Relaxed structures from a DFT study of interstitial H at the 90° Shockley partial in Si (Fd-3m)

They can include metastable forms and reference structures, such as a clean host or a free molecule. Learned potentials proposed many of the starting structures, and made any amorphous part.

The defect in the dipole's cell (HSi576, net moment 1 μB), relaxed in r2SCAN:
577
Lattice="18.8602 -18.9094 0.0129 21.0645 18.9094 -0.0214 0 0 15.3992" pbc="T T T"
Si 19.643 -16.147 0.015
Si 21.83 -15.345 0.018
Si 15.071 -12.997 0.011
Si 21.739 -12.988 0.014
Si 17.292 -12.202 0.015
Si 23.923 -12.158 0.014
Si 10.544 -9.873 0.013
Si 17.26 -9.837 0.012
Si 23.899 -9.816 0.011
Si 19.486 -9.053 0.013
Si 19.514 -6.693 0.015
Si 26.128 -6.696 0.007
Si 8.259 -5.884 0.008
Si 15.067 -5.898 0.007
Si 21.74 -5.904 0.015
Si 28.342 -5.935 0.028
Si 15.164 -3.532 0.007
Si 21.837 -3.547 0.019
Si 3.682 -2.756 0.016
Si 17.438 -2.758 0.01
Si 24.065 -2.755 0.018
Si 17.729 -0.408 0.018
Si 24.293 -0.4 0.023
Si 1.091 0.4 0.025
Si 19.965 0.4 0.005
Si 26.53 0.378 0.001
Si 20.251 2.749 0.012
Si 26.974 2.709 -0.002
Si 34.018 2.704 0.007
Si 7.339 2.793 0.001
Si 13.74 2.895 0.019
Si 29.313 3.402 0.03
Si 22.499 3.547 0.014
Si 36.226 3.549 -0.002
Si 15.95 3.603 0.01
Si 29.352 5.809 0.012
Si 16.015 5.938 0.01
Si 22.613 5.905 0.008
Si 31.601 6.632 -0.007
Si 18.224 6.711 0.005
Si 24.857 6.682 0.011
Si 24.89 9.048 0.003
Si 11.643 9.067 -0.011
Si 18.248 9.058 0.003
Si 13.852 9.821 0.021
Si 27.127 9.826 0.01
Si 20.456 9.851 -0.003
Si 13.835 12.152 0.05
Si 20.423 12.206 -0.009
Si 27.103 12.203 -0.002
Si 22.632 12.997 -0.008
Si 22.539 15.356 -0.012
Si 18.114 16.135 -0.016
Si 28.387 -3.592 0.05
Si 30.601 -2.871 0.129
Si 3.354 -0.396 0.078
Si 7.629 0.43 0.07
Si 13.344 0.613 0.266
Si 31.119 -0.627 0.612
Si 11.131 0.618 1.257
Si 33.328 -0.605 1.635
Si 11.718 -3.425 1.806
Si 10.575 2.87 1.761
Si 16.327 -16.145 1.935
Si 18.527 -15.342 1.941
Si 18.424 -12.986 1.937
Si 25.024 -12.957 1.924
Si 13.894 -12.258 1.934
Si 20.631 -12.196 1.937
Si 13.89 -9.865 1.928
Si 20.597 -9.84 1.935
Si 27.187 -9.817 1.91
Si 16.13 -9.064 1.939
Si 29.405 -9.096 1.928
Si 9.429 -9.044 1.939
Si 22.804 -9.04 1.938
Si 29.403 -6.778 1.936
Si 16.162 -6.688 1.943
Si 22.831 -6.691 1.938
Si 9.434 -6.639 1.928
Si 18.409 -5.909 1.942
Si 25.046 -5.909 1.932
Si 11.685 -5.825 1.869
Si 25.129 -3.557 1.939
Si 4.836 -3.534 1.945
Si 18.509 -3.546 1.948
Si 33.75 -2.893 1.914
Si 20.756 -2.753 1.944
Si 14.054 -2.702 1.911
Si 27.561 -0.426 1.921
Si 23.225 0.407 1.938
Si 37.73 0.407 1.908
Si 23.595 2.75 1.938
Si 4.076 2.762 1.933
Si 16.962 2.752 1.94
Si 32.728 3.381 1.92
Si 19.187 3.547 1.94
Si 25.888 3.513 1.943
Si 6.226 3.61 1.905
Si 12.709 3.731 1.923
Si 32.717 5.796 1.914
Si 19.294 5.902 1.931
Si 25.976 5.883 1.935
Si 12.733 6.039 1.931
Si 14.95 6.735 1.934
Si 21.518 6.7 1.932
Si 8.341 6.77 1.864
Si 28.265 9.025 1.932
Si 14.956 9.062 1.941
Si 21.554 9.06 1.926
Si 17.154 9.848 1.927
Si 23.779 9.849 1.926
Si 17.121 12.191 1.921
Si 23.756 12.213 1.921
Si 19.313 12.989 1.918
Si 25.98 13.009 1.923
Si 19.219 15.339 1.908
Si 21.403 16.145 1.912
Si 21.096 18.504 1.922
Si 31.597 -6.017 2.009
Si 27.344 -2.785 1.967
Si 7.059 -2.705 1.955
Si 14.524 -0.373 2.013
Si 20.984 -0.397 1.953
Si 4.482 0.416 1.999
Si 16.741 0.399 1.968
Si 30.374 2.636 2.014
Si 28.245 6.623 1.952
Si 31.58 -3.693 2.065
Si 6.794 -0.338 2.106
Si 29.78 0.33 2.27
Si 11.231 -0.341 3.464
Si 34.268 0.336 3.643
Si 9.466 3.686 3.697
Si 26.088 -9.068 3.842
Si 12.774 -9.033 3.845
Si 12.79 -6.633 3.825
Si 10.658 -2.649 3.754
Si 36.577 -0.416 3.766
Si 1.11 0.407 3.844
Si 26.501 0.371 3.825
Si 33.988 2.7 3.815
Si 13.681 2.784 3.83
Si 36.211 3.532 3.828
Si 9.449 6.01 3.766
Si 31.606 6.631 3.848
Si 18.238 9.039 3.848
Si 24.906 9.068 3.849
Si 27.149 9.86 3.85
Si 20.416 12.195 3.844
Si 27.146 12.252 3.843
Si 22.623 12.987 3.843
Si 22.524 15.343 3.836
Si 18.113 16.146 3.827
Si 19.649 -16.144 3.866
Si 21.834 -15.34 3.869
Si 15.064 -13.011 3.853
Si 21.734 -12.99 3.862
Si 17.288 -12.213 3.859
Si 23.926 -12.192 3.859
Si 10.546 -9.873 3.859
Si 17.261 -9.848 3.859
Si 23.889 -9.849 3.858
Si 19.487 -9.06 3.86
Si 19.519 -6.7 3.861
Si 26.091 -6.741 3.855
Si 28.306 -6.04 3.855
Si 15.051 -5.871 3.866
Si 21.743 -5.904 3.862
Si 8.322 -5.804 3.861
Si 28.326 -3.733 3.866
Si 34.821 -3.609 3.865
Si 15.122 -3.494 3.874
Si 21.843 -3.549 3.863
Si 8.31 -3.388 3.853
Si 3.659 -2.765 3.861
Si 24.068 -2.757 3.862
Si 17.414 -2.744 3.876
Si 3.34 -0.404 3.869
Si 17.697 -0.393 3.94
Si 24.278 -0.402 3.853
Si 13.426 0.426 3.905
Si 19.956 0.402 3.906
Si 26.975 2.701 3.887
Si 20.258 2.752 3.867
Si 7.293 2.895 3.857
Si 15.899 3.549 3.86
Si 22.507 3.551 3.863
Si 29.352 5.819 3.907
Si 15.993 5.899 3.857
Si 22.621 5.913 3.856
Si 18.206 6.689 3.855
Si 24.867 6.695 3.855
Si 11.642 6.773 3.853
Si 11.639 9.092 3.859
Si 13.859 9.811 3.871
Si 20.446 9.84 3.851
Si 13.847 12.133 3.896
Si 16.023 12.957 3.853
Si 30.464 -2.877 3.997
Si 29.316 3.419 3.963
Si 7.704 0.605 4.123
Si 29.899 -0.625 4.48
Si 9.906 0.609 5.125
Si 27.704 -0.611 5.554
Si 10.443 2.853 5.63
Si 11.707 -3.435 5.74
Si 33.44 -0.427 5.675
Si 37.697 0.395 5.695
Si 8.355 6.751 5.716
Si 21.104 18.512 5.737
Si 16.301 -16.155 5.779
Si 18.508 -15.356 5.788
Si 18.413 -12.997 5.788
Si 25.022 -12.942 5.798
Si 13.941 -12.207 5.779
Si 20.622 -12.206 5.788
Si 20.587 -9.85 5.788
Si 13.915 -9.831 5.768
Si 27.194 -9.826 5.763
Si 22.795 -9.057 5.783
Si 29.4 -9.064 5.794
Si 9.428 -9.048 5.786
Si 16.15 -9.047 5.782
Si 16.18 -6.68 5.78
Si 22.817 -6.711 5.787
Si 29.399 -6.743 5.801
Si 9.433 -6.646 5.784
Si 31.606 -6.009 5.825
Si 18.425 -5.905 5.786
Si 25.028 -5.94 5.781
Si 11.679 -5.832 5.763
Si 4.82 -3.551 5.777
Si 25.09 -3.604 5.788
Si 18.53 -3.547 5.787
Si 27.301 -2.894 5.775
Si 33.708 -2.793 5.766
Si 7.029 -2.708 5.769
Si 14.014 -2.695 5.823
Si 20.779 -2.749 5.791
Si 21.056 -0.399 5.807
Si 4.322 0.41 5.82
Si 23.295 0.406 5.8
Si 16.947 2.749 5.791
Si 4.079 2.774 5.782
Si 23.593 2.756 5.791
Si 19.18 3.543 5.788
Si 25.868 3.531 5.791
Si 32.86 3.506 5.773
Si 6.235 3.632 5.801
Si 12.655 3.586 5.757
Si 12.7 5.931 5.765
Si 19.291 5.901 5.782
Si 25.968 5.897 5.784
Si 32.785 5.88 5.767
Si 14.917 6.686 5.78
Si 21.518 6.694 5.781
Si 28.225 6.668 5.8
Si 14.943 9.021 5.787
Si 21.553 9.053 5.775
Si 28.256 9.052 5.782
Si 17.145 9.817 5.772
Si 23.778 9.84 5.775
Si 17.125 12.159 5.763
Si 23.751 12.203 5.767
Si 19.309 12.989 5.765
Si 25.973 12.994 5.767
Si 19.221 15.346 5.755
Si 21.408 16.149 5.76
Si 31.585 -3.687 5.864
Si 6.528 -0.373 5.882
Si 16.573 0.408 5.862
Si 30.635 2.68 5.863
Si 14.254 -0.333 5.955
Si 31.253 0.371 6.081
Si 9.812 -0.372 7.31
Si 10.407 -2.681 7.597
Si 26.783 0.335 7.58
Si 34.514 0.364 7.589
Si 9.462 3.678 7.589
Si 9.439 6.001 7.644
Si 19.641 -16.148 7.714
Si 21.828 -15.345 7.718
Si 15.072 -12.996 7.71
Si 21.738 -12.988 7.714
Si 17.293 -12.201 7.714
Si 23.922 -12.158 7.714
Si 10.549 -9.864 7.712
Si 17.263 -9.835 7.712
Si 23.899 -9.816 7.711
Si 12.785 -9.052 7.695
Si 19.489 -9.05 7.713
Si 26.106 -9.035 7.689
Si 12.814 -6.666 7.674
Si 19.521 -6.689 7.716
Si 26.129 -6.695 7.705
Si 8.259 -5.883 7.708
Si 15.07 -5.896 7.707
Si 21.75 -5.898 7.715
Si 28.342 -5.933 7.724
Si 28.391 -3.59 7.729
Si 34.818 -3.63 7.667
Si 8.185 -3.51 7.698
Si 15.167 -3.529 7.708
Si 21.855 -3.539 7.719
Si 3.682 -2.756 7.716
Si 17.441 -2.756 7.712
Si 24.092 -2.747 7.713
Si 17.736 -0.406 7.723
Si 24.455 -0.405 7.664
Si 36.726 -0.41 7.653
Si 1.086 0.399 7.722
Si 19.977 0.399 7.713
Si 20.256 2.749 7.714
Si 27.023 2.698 7.675
Si 34.019 2.701 7.699
Si 7.338 2.793 7.702
Si 13.738 2.896 7.72
Si 29.332 3.443 7.72
Si 22.506 3.546 7.716
Si 36.226 3.548 7.696
Si 15.947 3.606 7.712
Si 29.361 5.836 7.708
Si 16.013 5.94 7.71
Si 22.615 5.905 7.709
Si 31.611 6.645 7.691
Si 11.642 6.745 7.686
Si 18.222 6.714 7.706
Si 24.859 6.682 7.711
Si 24.891 9.048 7.704
Si 11.641 9.068 7.694
Si 18.247 9.06 7.703
Si 13.857 9.803 7.709
Si 27.127 9.829 7.711
Si 20.454 9.853 7.698
Si 13.843 12.127 7.723
Si 20.423 12.208 7.692
Si 27.103 12.204 7.698
Si 16.026 12.942 7.678
Si 22.631 12.999 7.693
Si 22.538 15.357 7.688
Si 18.113 16.136 7.677
Si 30.608 -2.871 7.823
Si 3.351 -0.396 7.777
Si 7.629 0.429 7.771
Si 13.339 0.614 7.968
Si 31.153 -0.613 8.234
Si 11.128 0.619 8.959
Si 33.318 -0.609 9.349
Si 11.718 -3.425 9.506
Si 10.574 2.87 9.462
Si 16.325 -16.145 9.635
Si 18.525 -15.342 9.64
Si 18.424 -12.986 9.637
Si 25.023 -12.956 9.624
Si 13.9 -12.253 9.634
Si 20.631 -12.194 9.637
Si 13.894 -9.861 9.628
Si 20.6 -9.837 9.635
Si 27.185 -9.816 9.611
Si 16.134 -9.06 9.639
Si 29.399 -9.087 9.632
Si 9.431 -9.043 9.639
Si 22.809 -9.035 9.638
Si 29.397 -6.766 9.641
Si 16.168 -6.684 9.643
Si 22.841 -6.685 9.639
Si 9.434 -6.638 9.628
Si 18.415 -5.905 9.641
Si 25.057 -5.899 9.633
Si 11.686 -5.824 9.569
Si 4.834 -3.534 9.646
Si 18.52 -3.542 9.647
Si 25.151 -3.546 9.639
Si 33.758 -2.896 9.608
Si 14.054 -2.701 9.611
Si 20.773 -2.749 9.641
Si 21.051 -0.397 9.631
Si 27.642 -0.424 9.629
Si 23.329 0.392 9.593
Si 37.718 0.405 9.601
Si 23.619 2.743 9.628
Si 4.075 2.763 9.633
Si 16.962 2.755 9.64
Si 32.744 3.393 9.616
Si 19.187 3.549 9.638
Si 25.912 3.495 9.623
Si 6.225 3.611 9.605
Si 12.707 3.732 9.624
Si 32.724 5.805 9.613
Si 19.294 5.904 9.631
Si 25.987 5.871 9.624
Si 12.732 6.039 9.632
Si 14.948 6.737 9.635
Si 21.518 6.701 9.631
Si 8.34 6.771 9.565
Si 28.266 9.028 9.633
Si 14.955 9.063 9.64
Si 21.554 9.06 9.626
Si 17.153 9.85 9.626
Si 23.779 9.849 9.625
Si 17.119 12.193 9.62
Si 23.755 12.214 9.621
Si 19.311 12.992 9.617
Si 25.979 13.009 9.623
Si 19.214 15.342 9.606
Si 21.399 16.146 9.61
Si 21.087 18.505 9.618
Si 31.612 -6.07 9.679
Si 31.617 -3.766 9.713
Si 27.373 -2.774 9.657
Si 7.057 -2.705 9.655
Si 14.522 -0.373 9.711
Si 4.48 0.416 9.698
Si 16.739 0.402 9.666
Si 30.396 2.672 9.694
Si 28.25 6.629 9.652
Si 6.792 -0.338 9.806
Si 29.855 0.365 9.87
Si 11.23 -0.341 11.164
Si 34.266 0.333 11.354
Si 9.465 3.687 11.397
Si 12.775 -9.033 11.545
Si 26.098 -9.049 11.543
Si 12.791 -6.633 11.524
Si 10.657 -2.649 11.454
Si 36.58 -0.41 11.473
Si 1.106 0.408 11.541
Si 26.563 0.384 11.535
Si 33.984 2.698 11.517
Si 13.681 2.784 11.529
Si 22.515 3.544 11.55
Si 36.208 3.528 11.53
Si 22.624 5.907 11.55
Si 9.449 6.011 11.466
Si 31.609 6.632 11.549
Si 24.872 6.687 11.546
Si 18.237 9.04 11.548
Si 24.908 9.062 11.545
Si 20.414 12.197 11.543
Si 27.146 12.251 11.543
Si 22.621 12.988 11.543
Si 22.52 15.344 11.536
Si 18.113 16.151 11.528
Si 19.649 -16.142 11.565
Si 21.834 -15.337 11.569
Si 15.064 -13.014 11.554
Si 21.738 -12.985 11.562
Si 17.288 -12.213 11.559
Si 23.93 -12.184 11.559
Si 10.547 -9.873 11.56
Si 17.263 -9.848 11.559
Si 23.898 -9.837 11.559
Si 19.489 -9.058 11.56
Si 19.524 -6.697 11.56
Si 26.112 -6.715 11.558
Si 28.325 -5.979 11.565
Si 15.052 -5.87 11.565
Si 21.749 -5.899 11.561
Si 8.322 -5.805 11.562
Si 28.364 -3.651 11.578
Si 34.822 -3.606 11.566
Si 15.124 -3.493 11.572
Si 21.856 -3.543 11.562
Si 8.31 -3.389 11.553
Si 30.568 -2.94 11.642
Si 3.656 -2.765 11.561
Si 17.417 -2.743 11.571
Si 24.087 -2.75 11.562
Si 3.336 -0.404 11.567
Si 17.712 -0.393 11.625
Si 24.326 -0.396 11.553
Si 13.425 0.426 11.603
Si 19.979 0.399 11.578
Si 20.265 2.75 11.559
Si 26.987 2.715 11.587
Si 7.293 2.895 11.557
Si 15.898 3.553 11.56
Si 29.358 5.819 11.605
Si 15.991 5.904 11.559
Si 18.206 6.69 11.554
Si 11.641 6.776 11.553
Si 11.638 9.096 11.559
Si 13.86 9.811 11.574
Si 20.444 9.841 11.55
Si 27.149 9.858 11.551
Si 13.848 12.132 11.597
Si 16.023 12.96 11.553
Si 29.324 3.419 11.655
Si 30.727 -0.649 11.768
Si 7.704 0.605 11.822
Si 9.905 0.609 12.825
Si 10.443 2.854 13.329
Si 11.708 -3.436 13.439
Si 33.456 -0.414 13.407
Si 37.704 0.397 13.399
Si 8.356 6.754 13.415
Si 21.109 18.513 13.439
Si 16.301 -16.155 13.48
Si 18.509 -15.355 13.489
Si 18.414 -12.996 13.488
Si 25.023 -12.94 13.497
Si 13.936 -12.213 13.479
Si 20.623 -12.204 13.488
Si 13.912 -9.836 13.468
Si 20.589 -9.848 13.487
Si 27.196 -9.822 13.462
Si 9.428 -9.051 13.486
Si 16.148 -9.05 13.481
Si 22.797 -9.053 13.483
Si 29.4 -9.056 13.492
Si 16.178 -6.683 13.479
Si 22.819 -6.706 13.488
Si 29.401 -6.732 13.502
Si 9.432 -6.648 13.483
Si 31.612 -6.011 13.535
Si 18.423 -5.906 13.483
Si 25.03 -5.931 13.485
Si 11.679 -5.834 13.462
Si 4.819 -3.551 13.477
Si 25.1 -3.594 13.494
Si 18.528 -3.548 13.483
Si 27.312 -2.868 13.506
Si 20.777 -2.75 13.485
Si 33.721 -2.785 13.474
Si 7.028 -2.708 13.469
Si 14.014 -2.696 13.52
Si 27.453 -0.548 13.48
Si 21.045 -0.399 13.493
Si 4.321 0.41 13.518
Si 16.58 0.407 13.55
Si 23.277 0.409 13.481
Si 16.949 2.748 13.487
Si 4.08 2.775 13.481
Si 23.587 2.757 13.487
Si 19.183 3.54 13.481
Si 25.86 3.534 13.488
Si 32.849 3.491 13.477
Si 6.235 3.634 13.5
Si 12.656 3.586 13.456
Si 12.701 5.931 13.463
Si 19.292 5.9 13.478
Si 25.966 5.898 13.482
Si 32.779 5.869 13.47
Si 14.915 6.693 13.484
Si 21.52 6.691 13.476
Si 28.226 6.658 13.502
Si 14.939 9.031 13.495
Si 28.257 9.045 13.482
Si 21.554 9.051 13.472
Si 17.145 9.818 13.473
Si 23.779 9.836 13.471
Si 17.123 12.16 13.465
Si 23.751 12.201 13.465
Si 19.307 12.99 13.466
Si 25.972 12.993 13.467
Si 19.218 15.347 13.457
Si 21.406 16.149 13.461
Si 31.606 -3.692 13.578
Si 6.528 -0.373 13.581
Si 14.259 -0.334 13.649
H 28.903 -0.207 13.573
Si 30.621 2.659 13.558
Si 31.244 0.35 13.808
Si 9.813 -0.372 15.009
Si 10.407 -2.681 15.296
Si 34.542 0.376 15.306
Si 9.463 3.679 15.288
Si 9.441 6.002 15.342
Si 12.781 -9.058 15.395
Si 26.106 -9.035 15.388
Si 12.811 -6.671 15.374
Si 34.818 -3.63 15.375
Si 8.185 -3.51 15.396
Si 36.745 -0.41 15.362
Si 11.645 6.744 15.382
Si 16.026 12.943 15.382
